Relaxed structures from a DFT study of these cases:
- the reaction Mo(CO)6 → Mo(CO)5* + CO on amorphous Ta2O5 with 4.7 OH per nm²
- Mo(CO)6 adsorbed on amorphous Ta2O5 with 4.7 OH per nm²

They can include metastable forms and reference structures, such as a clean host or a free molecule. Learned potentials proposed many of the starting structures, and made any amorphous part.

A slab (C6H12MoO72Ta24), relaxed in r2SCAN+rVV10 with the first 49 atoms held:
115
Lattice="11.1278 0 0 -0.443 11.4116 0 0 0 32.5" pbc="T T F"
H 3.724 9.519 6
H 2.882 7.387 6.176
O 2.842 9.295 6.318
O 2.924 6.495 6.567
H 0.595 9.244 6.573
H 1.854 0.684 7.546
O 0.745 9.534 7.479
H 6.773 5.905 7.679
O 9.882 7.999 7.74
O 7.698 6.181 7.752
O 4.599 10.292 7.785
O 2.536 0.328 8.125
O 4.84 5.154 8.054
Ta 2.679 9.712 8.248
Ta 3.183 6.081 8.387
O 7.596 0.341 8.471
O 9.711 10.951 8.577
H 5.228 4.592 8.747
O 1.61 5.16 8.701
O 10.525 2.332 8.774
O 10.202 5.142 8.752
Ta 9.133 6.652 8.841
O 3.209 7.957 8.753
Ta 5.841 0.005 9.033
O 1.934 2.64 8.963
Ta 10.502 9.309 9.037
O 4.866 1.625 9.154
Ta 9.224 1.087 9.33
Ta 0.372 3.85 9.551
O 7.918 2.576 9.663
O 1.227 9.526 9.707
Ta 3.028 1.444 9.814
O 8.508 8.423 9.819
O 3.427 10.754 9.916
O -0.254 7.551 10.128
O 3.652 5.792 10.381
O 8.093 5.994 10.474
O 5.946 4.169 10.618
O 5.814 10.594 10.649
Ta 7.89 4.029 10.814
O 9.86 3.814 10.904
O 9.649 0.663 11.041
O 5.704 8.032 10.97
O 10.435 9.963 11.014
O 1.763 1.004 11.234
O 3.557 2.826 11.165
O 1.224 3.877 11.188
Ta 7.494 7.897 11.373
O 2.809 8.551 11.393
Ta 0.811 8.422 11.546
Ta 4.327 4.614 11.552
Ta 4.376 9.515 11.608
Ta -0.201 11.4 12.215
O 1.21 6.746 12.381
O 7.707 9.416 12.453
O 3.774 11.217 12.506
O -0.037 2.029 12.568
O 8.011 3.501 12.585
Ta 1.953 2.725 12.714
O 10.205 8.105 12.729
O 0.996 9.982 12.723
O 2.914 4.608 12.94
O 5.364 5.526 12.89
Ta 10.043 3.593 12.977
O 9.942 5.434 12.995
O 7.684 6.829 13.001
O 4.821 9.014 13.344
O 3.586 2.308 13.676
O 9.707 11.113 13.692
O 1.647 0.877 13.774
O 0.793 3.93 13.839
Ta 1.745 5.85 14.014
Ta 3.502 0.407 14.075
Ta 9.648 7.018 14.088
Ta 8.202 10.151 14.149
O 3.01 7.229 14.197
O 6.714 11.299 14.243
Ta 6.465 5.973 14.335
O 9.412 3.183 14.755
O 0.148 6.641 14.917
O 8.613 8.473 14.958
O 2.91 10.114 15.032
Ta 3.983 8.556 15.14
O 8.319 5.696 15.161
O 6.271 4.314 15.275
O 5.622 7.258 15.278
O 4.846 0.806 15.474
O 2.431 5.274 15.765
O 0.112 9.573 15.82
Ta 8.02 3.797 15.861
Ta 6.549 0.351 16.066
O 5.415 9.708 16.143
O 7.379 2.047 16.202
H 2.271 4.409 16.152
O 8.025 10.749 16.172
H 6.062 9.1 16.52
O 2.306 2.264 16.633
C 0.341 10.2 16.74
H 2.979 6.902 16.758
O 3.291 7.826 16.759
H 8.363 10.234 16.909
C 1.928 1.403 17.286
O 8.526 4.239 17.621
O 6.414 0.183 17.97
H 8.657 3.58 18.31
C 10.512 0.883 18.383
O 9.546 1.498 18.412
Mo 0.729 11.31 18.443
H 5.534 10.888 18.451
C 2.587 10.443 18.655
O 3.621 10.009 18.864
C -0.113 9.801 19.563
C 1.595 0.961 20.142
O 10.531 8.968 20.173
O 1.835 1.553 21.088

A slab (C6H12MoO72Ta24), relaxed in r2SCAN+rVV10 with the first 49 atoms held:
115
Lattice="11.1278 0 0 -0.443 11.4116 0 0 0 32.5" pbc="T T F"
H 3.724 9.519 6
H 2.882 7.387 6.176
O 2.842 9.295 6.318
O 2.924 6.495 6.567
H 0.595 9.244 6.573
H 1.854 0.684 7.546
O 0.745 9.534 7.479
H 6.773 5.905 7.679
O 9.882 7.999 7.74
O 7.698 6.181 7.752
O 4.599 10.292 7.785
O 2.536 0.328 8.125
O 4.84 5.154 8.054
Ta 2.679 9.712 8.248
Ta 3.183 6.081 8.387
O 7.596 0.341 8.471
O 9.711 10.951 8.577
H 5.228 4.592 8.747
O 1.61 5.16 8.701
O 10.525 2.332 8.774
O 10.202 5.142 8.752
Ta 9.133 6.652 8.841
O 3.209 7.957 8.753
Ta 5.841 0.005 9.033
O 1.934 2.64 8.963
Ta 10.502 9.309 9.037
O 4.866 1.625 9.154
Ta 9.224 1.087 9.33
Ta 0.372 3.85 9.551
O 7.918 2.576 9.663
O 1.227 9.526 9.707
Ta 3.028 1.444 9.814
O 8.508 8.423 9.819
O 3.427 10.754 9.916
O -0.254 7.551 10.128
O 3.652 5.792 10.381
O 8.093 5.994 10.474
O 5.946 4.169 10.618
O 5.814 10.594 10.649
Ta 7.89 4.029 10.814
O 9.86 3.814 10.904
O 9.649 0.663 11.041
O 5.704 8.032 10.97
O 10.435 9.963 11.014
O 1.763 1.004 11.234
O 3.557 2.826 11.165
O 1.224 3.877 11.188
Ta 7.494 7.897 11.373
O 2.809 8.551 11.393
Ta 0.811 8.43 11.542
Ta 4.328 4.612 11.551
Ta 4.378 9.514 11.612
Ta -0.207 11.403 12.218
O 1.209 6.756 12.393
O 7.7 9.412 12.46
O 3.767 11.208 12.511
O -0.041 2.03 12.564
O 8.008 3.501 12.585
Ta 1.952 2.72 12.716
O 10.196 8.098 12.711
O 0.99 9.981 12.727
O 2.919 4.599 12.947
O 5.368 5.523 12.885
Ta 10.037 3.588 12.981
O 9.945 5.428 12.994
O 7.687 6.825 13.002
O 4.828 9.002 13.342
O 3.574 2.291 13.681
O 9.685 11.118 13.681
O 1.631 0.872 13.769
O 0.79 3.929 13.839
Ta 1.749 5.847 14.005
Ta 3.479 0.382 14.08
Ta 9.644 7.016 14.074
O 3.059 7.175 14.191
Ta 8.188 10.157 14.157
Ta 6.474 5.96 14.331
O 6.681 11.285 14.252
O 9.399 3.176 14.759
O 0.144 6.662 14.912
O 8.637 8.483 14.954
O 2.919 10.078 15.008
Ta 3.998 8.533 15.142
O 8.321 5.688 15.172
O 6.272 4.287 15.251
O 5.635 7.24 15.278
O 4.822 0.791 15.479
O 2.368 5.299 15.801
Ta 8.005 3.78 15.867
O 0.197 9.708 15.862
Ta 6.523 0.336 16.075
O 7.36 2.037 16.235
O 5.415 9.685 16.156
O 8.015 10.772 16.167
H 1.894 4.645 16.322
H 6.051 9.092 16.58
H 2.965 6.867 16.709
O 3.273 7.796 16.746
C -0.094 9.2 16.839
H 8.418 10.333 16.922
O 8.485 4.255 17.634
O 0.217 5.413 17.835
O 7.467 7.878 17.798
O 6.382 0.153 17.98
C -0.083 6.485 18.081
C 8.569 8.04 18.07
H 8.476 3.658 18.387
H 5.544 10.838 18.465
Mo 10.494 8.39 18.661
C 1.296 8.752 19.312
C 9.955 10.257 19.301
O 2.345 8.974 19.695
O 9.649 11.299 19.658
C 10.006 7.635 20.5
O 9.732 7.215 21.526

A slab (C6H12MoO72Ta24), relaxed in r2SCAN+rVV10 with the first 49 atoms held:
115
Lattice="11.1278 0 0 -0.443 11.4116 0 0 0 32.5" pbc="T T F"
H 3.724 9.519 6
H 2.882 7.387 6.176
O 2.842 9.295 6.318
O 2.924 6.495 6.567
H 0.595 9.244 6.573
H 1.854 0.684 7.546
O 0.745 9.534 7.479
H 6.773 5.905 7.679
O 9.882 7.999 7.74
O 7.698 6.181 7.752
O 4.599 10.292 7.785
O 2.536 0.328 8.125
O 4.84 5.154 8.054
Ta 2.679 9.712 8.248
Ta 3.183 6.081 8.387
O 7.596 0.341 8.471
O 9.711 10.951 8.577
H 5.228 4.592 8.747
O 1.61 5.16 8.701
O 10.525 2.332 8.774
O 10.202 5.142 8.752
Ta 9.133 6.652 8.841
O 3.209 7.957 8.753
Ta 5.841 0.005 9.033
O 1.934 2.64 8.963
Ta 10.502 9.309 9.037
O 4.866 1.625 9.154
Ta 9.224 1.087 9.33
Ta 0.372 3.85 9.551
O 7.918 2.576 9.663
O 1.227 9.526 9.707
Ta 3.028 1.444 9.814
O 8.508 8.423 9.819
O 3.427 10.754 9.916
O -0.254 7.551 10.128
O 3.652 5.792 10.381
O 8.093 5.994 10.474
O 5.946 4.169 10.618
O 5.814 10.594 10.649
Ta 7.89 4.029 10.814
O 9.86 3.814 10.904
O 9.649 0.663 11.041
O 5.704 8.032 10.97
O 10.435 9.963 11.014
O 1.763 1.004 11.234
O 3.557 2.826 11.165
O 1.224 3.877 11.188
Ta 7.494 7.897 11.373
O 2.809 8.551 11.393
Ta 0.809 8.428 11.543
Ta 4.329 4.614 11.552
Ta 4.377 9.517 11.612
Ta -0.206 11.402 12.217
O 1.21 6.755 12.394
O 7.69 9.413 12.466
O 3.769 11.209 12.517
O -0.037 2.028 12.563
O 8.01 3.503 12.585
Ta 1.958 2.717 12.716
O 10.195 8.095 12.707
O 0.989 9.98 12.725
O 2.92 4.597 12.947
O 5.37 5.529 12.88
Ta 10.041 3.586 12.977
O 9.957 5.427 12.986
O 7.69 6.824 12.997
O 4.834 9.012 13.346
O 3.577 2.288 13.685
O 9.692 11.11 13.687
O 1.632 0.869 13.771
O 0.794 3.924 13.84
Ta 1.741 5.839 14.004
Ta 3.477 0.379 14.089
Ta 9.643 7.009 14.07
O 3.055 7.167 14.188
Ta 8.193 10.155 14.158
Ta 6.474 5.963 14.329
O 6.704 11.321 14.268
O 9.407 3.176 14.751
O 0.142 6.659 14.915
O 8.646 8.479 14.95
O 2.9 10.063 14.984
Ta 3.99 8.523 15.133
O 6.262 4.293 15.248
O 8.32 5.683 15.158
O 5.632 7.246 15.267
O 4.8 0.774 15.518
Ta 7.993 3.758 15.849
O 2.366 5.296 15.8
O 0.184 9.719 15.919
Ta 6.508 0.298 16.08
O 7.356 2.023 16.183
O 5.367 9.702 16.182
O 8.015 10.723 16.175
H 1.898 4.637 16.319
H 2.978 6.864 16.717
O 3.282 7.794 16.748
H 5.851 9.16 16.818
C -0.176 9.212 16.872
H 8.367 10.162 16.873
O 8.486 4.241 17.613
O 7.379 7.649 17.739
O 0.261 5.468 17.903
O 6.511 0.156 17.991
C 8.461 7.891 18.021
C -0.097 6.523 18.134
H 8.459 3.657 18.375
H 7.216 0.203 18.639
Mo 10.334 8.4 18.673
C 9.559 10.199 19.217
C 1.072 8.902 19.415
O 9.055 11.192 19.502
O 2.089 9.182 19.841
C 9.828 7.644 20.505
O 9.557 7.229 21.534

A slab (C6H12MoO72Ta24), relaxed in r2SCAN+rVV10 with the first 49 atoms held:
115
Lattice="11.1278 0 0 -0.443 11.4116 0 0 0 32.5" pbc="T T F"
H 3.724 9.519 6
H 2.882 7.387 6.176
O 2.842 9.295 6.318
O 2.924 6.495 6.567
H 0.595 9.244 6.573
H 1.854 0.684 7.546
O 0.745 9.534 7.479
H 6.773 5.905 7.679
O 9.882 7.999 7.74
O 7.698 6.181 7.752
O 4.599 10.292 7.785
O 2.536 0.328 8.125
O 4.84 5.154 8.054
Ta 2.679 9.712 8.248
Ta 3.183 6.081 8.387
O 7.596 0.341 8.471
O 9.711 10.951 8.577
H 5.228 4.592 8.747
O 1.61 5.16 8.701
O 10.525 2.332 8.774
O 10.202 5.142 8.752
Ta 9.133 6.652 8.841
O 3.209 7.957 8.753
Ta 5.841 0.005 9.033
O 1.934 2.64 8.963
Ta 10.502 9.309 9.037
O 4.866 1.625 9.154
Ta 9.224 1.087 9.33
Ta 0.372 3.85 9.551
O 7.918 2.576 9.663
O 1.227 9.526 9.707
Ta 3.028 1.444 9.814
O 8.508 8.423 9.819
O 3.427 10.754 9.916
O -0.254 7.551 10.128
O 3.652 5.792 10.381
O 8.093 5.994 10.474
O 5.946 4.169 10.618
O 5.814 10.594 10.649
Ta 7.89 4.029 10.814
O 9.86 3.814 10.904
O 9.649 0.663 11.041
O 5.704 8.032 10.97
O 10.435 9.963 11.014
O 1.763 1.004 11.234
O 3.557 2.826 11.165
O 1.224 3.877 11.188
Ta 7.494 7.897 11.373
O 2.809 8.551 11.393
Ta 0.811 8.431 11.543
Ta 4.328 4.613 11.551
Ta 4.378 9.514 11.612
Ta -0.207 11.403 12.218
O 1.209 6.759 12.398
O 7.699 9.413 12.458
O 3.768 11.207 12.512
O -0.039 2.031 12.564
O 8.009 3.502 12.585
Ta 1.953 2.72 12.717
O 10.196 8.099 12.71
O 0.991 9.982 12.726
O 2.919 4.6 12.949
O 5.37 5.519 12.888
Ta 10.039 3.589 12.978
O 9.946 5.429 12.994
O 7.686 6.825 13.003
O 4.828 9 13.342
O 3.577 2.291 13.679
O 9.683 11.12 13.678
O 1.633 0.873 13.771
O 0.79 3.929 13.838
Ta 1.749 5.848 14.007
Ta 3.481 0.383 14.081
Ta 9.643 7.018 14.074
O 3.065 7.169 14.193
Ta 8.186 10.158 14.155
Ta 6.475 5.958 14.333
O 6.678 11.285 14.251
O 9.4 3.173 14.755
O 0.143 6.664 14.913
O 8.634 8.485 14.953
O 2.925 10.078 15.008
Ta 4.003 8.531 15.143
O 8.324 5.687 15.17
O 6.276 4.29 15.26
O 5.639 7.239 15.283
O 4.823 0.793 15.481
O 2.353 5.303 15.81
O 0.203 9.717 15.772
Ta 8.013 3.78 15.868
Ta 6.525 0.338 16.076
O 7.362 2.039 16.238
O 5.419 9.684 16.156
O 8.018 10.779 16.164
H 1.856 4.677 16.343
H 6.057 9.093 16.578
H 2.957 6.87 16.707
O 3.27 7.798 16.745
C -0.084 9.268 16.778
H 8.428 10.344 16.917
O 8.521 4.25 17.628
O 7.516 7.922 17.843
O 0.28 5.567 17.949
O 6.382 0.151 17.98
C 8.612 8.138 18.103
C -0.025 6.644 18.16
H 8.532 3.652 18.38
H 5.537 10.836 18.46
Mo 10.534 8.569 18.651
C 1.344 8.999 19.235
C 9.979 10.467 19.176
O 10.11 0.117 19.468
O 2.4 9.258 19.571
C 10.097 7.932 20.548
O 9.859 7.589 21.611

A slab (C6H12MoO72Ta24), relaxed in r2SCAN+rVV10 with the first 49 atoms held:
115
Lattice="11.1278 0 0 -0.443 11.4116 0 0 0 32.5" pbc="T T F"
H 3.724 9.519 6
H 2.882 7.387 6.176
O 2.842 9.295 6.318
O 2.924 6.495 6.567
H 0.595 9.244 6.573
H 1.854 0.684 7.546
O 0.745 9.534 7.479
H 6.773 5.905 7.679
O 9.882 7.999 7.74
O 7.698 6.181 7.752
O 4.599 10.292 7.785
O 2.536 0.328 8.125
O 4.84 5.154 8.054
Ta 2.679 9.712 8.248
Ta 3.183 6.081 8.387
O 7.596 0.341 8.471
O 9.711 10.951 8.577
H 5.228 4.592 8.747
O 1.61 5.16 8.701
O 10.525 2.332 8.774
O 10.202 5.142 8.752
Ta 9.133 6.652 8.841
O 3.209 7.957 8.753
Ta 5.841 0.005 9.033
O 1.934 2.64 8.963
Ta 10.502 9.309 9.037
O 4.866 1.625 9.154
Ta 9.224 1.087 9.33
Ta 0.372 3.85 9.551
O 7.918 2.576 9.663
O 1.227 9.526 9.707
Ta 3.028 1.444 9.814
O 8.508 8.423 9.819
O 3.427 10.754 9.916
O -0.254 7.551 10.128
O 3.652 5.792 10.381
O 8.093 5.994 10.474
O 5.946 4.169 10.618
O 5.814 10.594 10.649
Ta 7.89 4.029 10.814
O 9.86 3.814 10.904
O 9.649 0.663 11.041
O 5.704 8.032 10.97
O 10.435 9.963 11.014
O 1.763 1.004 11.234
O 3.557 2.826 11.165
O 1.224 3.877 11.188
Ta 7.494 7.897 11.373
O 2.809 8.551 11.393
Ta 0.82 8.419 11.545
Ta 4.326 4.611 11.551
Ta 4.371 9.529 11.618
Ta -0.2 11.401 12.213
O 1.238 6.727 12.373
O -0.057 2.028 12.549
O 7.729 9.401 12.47
O 3.744 11.21 12.549
O 8.006 3.514 12.586
Ta 1.94 2.713 12.712
O 1.004 9.977 12.715
O 10.254 8.097 12.762
O 2.921 4.605 12.945
O 5.383 5.503 12.892
Ta 10.041 3.593 12.969
O 9.957 5.439 12.987
O 7.716 6.832 13.007
O 4.833 9.015 13.344
O 1.617 0.868 13.718
O 3.537 2.313 13.737
O 9.726 11.1 13.703
O 0.775 3.922 13.813
Ta 1.74 5.843 14.009
Ta 3.458 0.393 14.12
Ta 9.671 7.002 14.101
O 2.979 7.267 14.202
Ta 8.226 10.144 14.168
Ta 6.5 5.953 14.325
O 6.755 11.307 14.252
O 9.396 3.186 14.752
O 0.176 6.591 14.956
O 8.676 8.468 14.982
Ta 3.992 8.549 15.136
O 2.906 10.097 15.056
O 8.345 5.686 15.164
O 5.638 7.235 15.246
O 6.293 4.299 15.283
O 4.896 0.803 15.427
H 3.29 4.536 15.632
O 2.531 5.127 15.686
Ta 8.038 3.775 15.892
Ta 6.566 0.34 16.076
O 5.449 9.695 16.118
O 8.033 10.742 16.188
O 7.388 2.04 16.279
O 2.293 1.263 16.382
H 6.093 9.089 16.504
H 3.088 6.868 16.782
O 3.396 7.79 16.786
H 8.433 10.291 16.936
C 2.329 1.932 17.311
O 8.599 4.25 17.623
H 9.289 4.885 17.839
O 0.311 5.178 17.892
O 6.327 0.164 17.969
O 4.932 4.678 18
C 1.089 4.423 18.254
C 4.023 4.088 18.354
H 5.477 10.868 18.471
Mo 2.385 3.026 19.026
C 0.756 1.977 19.7
C 3.614 1.588 19.832
O 10.979 1.384 20.064
O 4.263 0.768 20.288
C 2.451 4.071 20.802
O 2.492 4.641 21.789

A slab (C6H12MoO72Ta24), relaxed in r2SCAN+rVV10 with the first 49 atoms held:
115
Lattice="11.1278 0 0 -0.443 11.4116 0 0 0 32.5" pbc="T T F"
H 3.724 9.519 6
H 2.882 7.387 6.176
O 2.842 9.295 6.318
O 2.924 6.495 6.567
H 0.595 9.244 6.573
H 1.854 0.684 7.546
O 0.745 9.534 7.479
H 6.773 5.905 7.679
O 9.882 7.999 7.74
O 7.698 6.181 7.752
O 4.599 10.292 7.785
O 2.536 0.328 8.125
O 4.84 5.154 8.054
Ta 2.679 9.712 8.248
Ta 3.183 6.081 8.387
O 7.596 0.341 8.471
O 9.711 10.951 8.577
H 5.228 4.592 8.747
O 1.61 5.16 8.701
O 10.525 2.332 8.774
O 10.202 5.142 8.752
Ta 9.133 6.652 8.841
O 3.209 7.957 8.753
Ta 5.841 0.005 9.033
O 1.934 2.64 8.963
Ta 10.502 9.309 9.037
O 4.866 1.625 9.154
Ta 9.224 1.087 9.33
Ta 0.372 3.85 9.551
O 7.918 2.576 9.663
O 1.227 9.526 9.707
Ta 3.028 1.444 9.814
O 8.508 8.423 9.819
O 3.427 10.754 9.916
O -0.254 7.551 10.128
O 3.652 5.792 10.381
O 8.093 5.994 10.474
O 5.946 4.169 10.618
O 5.814 10.594 10.649
Ta 7.89 4.029 10.814
O 9.86 3.814 10.904
O 9.649 0.663 11.041
O 5.704 8.032 10.97
O 10.435 9.963 11.014
O 1.763 1.004 11.234
O 3.557 2.826 11.165
O 1.224 3.877 11.188
Ta 7.494 7.897 11.373
O 2.809 8.551 11.393
Ta 0.811 8.43 11.542
Ta 4.328 4.612 11.551
Ta 4.378 9.514 11.612
Ta -0.207 11.403 12.218
O 1.209 6.758 12.396
O 7.7 9.412 12.459
O 3.768 11.207 12.512
O -0.04 2.03 12.564
O 8.009 3.502 12.585
Ta 1.953 2.72 12.717
O 10.196 8.099 12.71
O 0.99 9.982 12.726
O 2.919 4.6 12.948
O 5.369 5.521 12.887
Ta 10.039 3.588 12.979
O 9.945 5.429 12.994
O 7.686 6.825 13.002
O 4.828 9.001 13.342
O 3.576 2.291 13.68
O 9.685 11.119 13.68
O 1.632 0.873 13.77
O 0.79 3.929 13.838
Ta 1.75 5.848 14.006
Ta 3.481 0.384 14.08
Ta 9.644 7.017 14.073
O 3.063 7.172 14.192
Ta 8.188 10.158 14.156
Ta 6.475 5.959 14.332
O 6.68 11.285 14.252
O 9.4 3.174 14.757
O 0.143 6.664 14.912
O 8.636 8.484 14.953
O 2.923 10.078 15.008
Ta 4.001 8.533 15.143
O 8.323 5.687 15.171
O 6.275 4.289 15.256
O 5.636 7.239 15.28
O 4.824 0.792 15.48
O 2.357 5.301 15.806
O 0.202 9.716 15.814
Ta 8.01 3.78 15.867
Ta 6.525 0.337 16.076
O 7.361 2.038 16.237
O 5.417 9.684 16.155
O 8.017 10.775 16.165
H 1.869 4.664 16.334
H 6.054 9.091 16.578
H 2.959 6.87 16.709
O 3.271 7.798 16.746
C -0.095 9.24 16.805
H 8.425 10.339 16.919
O 8.505 4.252 17.63
O 7.48 7.89 17.809
O 0.247 5.497 17.898
O 6.383 0.151 17.98
C -0.063 6.57 18.123
C 8.578 8.085 18.074
H 8.502 3.655 18.383
H 5.542 10.835 18.462
Mo 10.498 8.485 18.65
C 9.944 10.368 19.228
C 1.301 8.884 19.274
O 10.078 0.01 19.55
O 2.352 9.125 19.64
C 10.033 7.796 20.522
O 9.777 7.416 21.568

A slab (H12O66Ta24), relaxed in r2SCAN+rVV10 with the first 49 atoms held:
102
Lattice="11.1278 0 0 -0.443 11.4116 0 0 0 32.5" pbc="T T F"
H 3.724 9.519 6
H 2.882 7.387 6.176
O 2.842 9.295 6.318
O 2.924 6.495 6.567
H 0.595 9.244 6.573
H 1.854 0.684 7.546
O 0.745 9.534 7.479
H 6.773 5.905 7.679
O 9.882 7.999 7.74
O 7.698 6.181 7.752
O 4.599 10.292 7.785
O 2.536 0.328 8.125
O 4.84 5.154 8.054
Ta 2.679 9.712 8.248
Ta 3.183 6.081 8.387
O 7.596 0.341 8.471
O 9.711 10.951 8.577
H 5.228 4.592 8.747
O 1.61 5.16 8.701
O 10.525 2.332 8.774
O 10.202 5.142 8.752
Ta 9.133 6.652 8.841
O 3.209 7.957 8.753
Ta 5.841 0.005 9.033
O 1.934 2.64 8.963
Ta 10.502 9.309 9.037
O 4.866 1.625 9.154
Ta 9.224 1.087 9.33
Ta 0.372 3.85 9.551
O 7.918 2.576 9.663
O 1.227 9.526 9.707
Ta 3.028 1.444 9.814
O 8.508 8.423 9.819
O 3.427 10.754 9.916
O -0.254 7.551 10.128
O 3.652 5.792 10.381
O 8.093 5.994 10.474
O 5.946 4.169 10.618
O 5.814 10.594 10.649
Ta 7.89 4.029 10.814
O 9.86 3.814 10.904
O 9.649 0.663 11.041
O 5.704 8.032 10.97
O 10.435 9.963 11.014
O 1.763 1.004 11.234
O 3.557 2.826 11.165
O 1.224 3.877 11.188
Ta 7.494 7.897 11.373
O 2.809 8.551 11.393
Ta 0.819 8.415 11.545
Ta 4.325 4.611 11.552
Ta 4.375 9.522 11.609
Ta -0.2 11.398 12.215
O 1.226 6.729 12.374
O 7.716 9.406 12.468
O 3.767 11.226 12.506
O -0.048 2.024 12.561
O 8.004 3.508 12.583
Ta 1.943 2.72 12.716
O 10.236 8.099 12.746
O 1.004 9.98 12.717
O 2.917 4.61 12.947
O 5.379 5.504 12.893
Ta 10.04 3.592 12.969
O 9.943 5.437 12.995
O 7.704 6.834 13.008
O 4.828 9.026 13.34
O 3.555 2.315 13.715
O 9.713 11.102 13.697
O 1.635 0.875 13.758
O 0.774 3.93 13.811
Ta 1.74 5.847 14.021
Ta 3.485 0.393 14.08
Ta 9.661 7.012 14.095
O 2.979 7.271 14.19
Ta 8.205 10.157 14.164
Ta 6.488 5.962 14.329
O 6.725 11.316 14.25
O 9.386 3.186 14.745
O 0.164 6.62 14.945
O 8.662 8.482 14.973
O 2.894 10.11 15.032
Ta 3.978 8.56 15.132
O 8.334 5.695 15.171
O 5.628 7.249 15.247
O 6.285 4.311 15.295
O 4.848 0.81 15.455
O 2.472 5.175 15.712
H 3.083 4.441 15.823
Ta 8.03 3.78 15.888
Ta 6.54 0.353 16.075
O 5.431 9.706 16.112
O 8.011 10.759 16.177
O 7.371 2.049 16.276
H 6.086 9.104 16.485
H 3.05 6.895 16.801
O 3.371 7.812 16.775
H 8.424 10.333 16.933
O 8.6 4.249 17.619
H 9.103 5.024 17.881
O 6.341 0.145 17.967
H 5.469 10.835 18.43

A slab (C5H12MoO71Ta24), relaxed in r2SCAN+rVV10 with the first 49 atoms held:
113
Lattice="11.1278 0 0 -0.443 11.4116 0 0 0 32.5" pbc="T T F"
H 3.724 9.519 6
H 2.882 7.387 6.176
O 2.842 9.295 6.318
O 2.924 6.495 6.567
H 0.595 9.244 6.573
H 1.854 0.684 7.546
O 0.745 9.534 7.479
H 6.773 5.905 7.679
O 9.882 7.999 7.74
O 7.698 6.181 7.752
O 4.599 10.292 7.785
O 2.536 0.328 8.125
O 4.84 5.154 8.054
Ta 2.679 9.712 8.248
Ta 3.183 6.081 8.387
O 7.596 0.341 8.471
O 9.711 10.951 8.577
H 5.228 4.592 8.747
O 1.61 5.16 8.701
O 10.525 2.332 8.774
O 10.202 5.142 8.752
Ta 9.133 6.652 8.841
O 3.209 7.957 8.753
Ta 5.841 0.005 9.033
O 1.934 2.64 8.963
Ta 10.502 9.309 9.037
O 4.866 1.625 9.154
Ta 9.224 1.087 9.33
Ta 0.372 3.85 9.551
O 7.918 2.576 9.663
O 1.227 9.526 9.707
Ta 3.028 1.444 9.814
O 8.508 8.423 9.819
O 3.427 10.754 9.916
O -0.254 7.551 10.128
O 3.652 5.792 10.381
O 8.093 5.994 10.474
O 5.946 4.169 10.618
O 5.814 10.594 10.649
Ta 7.89 4.029 10.814
O 9.86 3.814 10.904
O 9.649 0.663 11.041
O 5.704 8.032 10.97
O 10.435 9.963 11.014
O 1.763 1.004 11.234
O 3.557 2.826 11.165
O 1.224 3.877 11.188
Ta 7.494 7.897 11.373
O 2.809 8.551 11.393
Ta 4.327 4.616 11.554
Ta 0.806 8.433 11.551
Ta 4.367 9.53 11.611
Ta 0.231 0.002 12.216
O 1.254 6.764 12.446
O -0.051 2.042 12.543
O 7.724 9.403 12.463
O 8.014 3.521 12.594
O 3.723 11.159 12.573
Ta 1.959 2.695 12.709
O 10.223 8.087 12.727
O 0.991 9.977 12.718
O 5.374 5.539 12.867
Ta 10.034 3.589 12.984
O 2.932 4.579 12.965
O 10.007 5.428 12.989
O 7.709 6.819 12.988
O 4.846 8.985 13.345
O 1.593 0.858 13.712
O 3.55 2.253 13.701
O 9.716 11.112 13.698
O 0.811 3.9 13.864
Ta 1.705 5.789 14.016
Ta 3.423 0.348 14.149
Ta 9.656 7.005 14.095
Ta 8.222 10.139 14.162
O 6.734 11.269 14.238
Ta 6.498 5.942 14.312
O 3.071 7.098 14.266
O 9.418 3.176 14.765
O 0.153 6.652 14.937
O 8.663 8.465 14.973
O 2.911 10.001 15.008
O 8.335 5.674 15.119
Ta 4.032 8.485 15.09
O 6.287 4.279 15.225
O 5.672 7.216 15.291
O 4.884 0.751 15.416
Ta 8.019 3.766 15.873
O 2.307 5.263 15.891
Ta 6.56 0.315 16.067
O 5.439 9.661 16.123
O 7.402 2.005 16.193
O 8.026 10.726 16.179
O 2.34 1.076 16.296
H 2.689 6.07 16.291
H 6.103 9.062 16.485
C 2.38 2.157 16.718
O 3.354 7.775 16.79
H 8.432 10.281 16.926
O 8.496 4.306 17.583
H 3.184 8.231 17.617
Mo 2.421 3.897 17.703
C 4.481 3.895 17.734
O 6.352 0.171 17.959
O 5.587 3.761 17.996
C 0.517 3.539 18.226
H 9.11 3.899 18.213
H 5.544 10.907 18.53
O 10.679 3.169 18.751
C 2.392 5.603 18.881
C 2.71 2.822 19.313
O 2.364 6.489 19.602
O 2.882 2.181 20.256
